Relaxed crystal structures

Ca2Mn3O8 (C2/m), relaxed in r2SCAN+U+rVV10:
{"group": "C2/m", "cell": {"a": 10.979, "b": 5.823, "c": 4.935, "beta": 109.65}, "sites": [["Ca", "4i", 0.2755, 0, 0.8344], ["Mn", "2a", 0, 0, 0], ["Mn", "4h", 0, 0.2589, 0.5], ["O", "4i", 0.0969, 0, 0.4025], ["O", "4i", 0.3966, 0, 0.5412], ["O", "8j", 0.1005, 0.2228, 0.8916]]}

Mn2SiO4 (Pnma), relaxed in r2SCAN+U+rVV10:
{"group": "Pnma", "cell": {"a": 10.526, "b": 6.257, "c": 4.893}, "sites": [["Mn", "4a", 0, 0, 0], ["Mn", "4c", 0.219, 0.25, 0.4849], ["Si", "4c", 0.4031, 0.25, 0.9269], ["O", "4c", 0.0472, 0.25, 0.7108], ["O", "4c", 0.4063, 0.25, 0.2579], ["O", "8d", 0.1646, 0.5412, 0.2861]]}
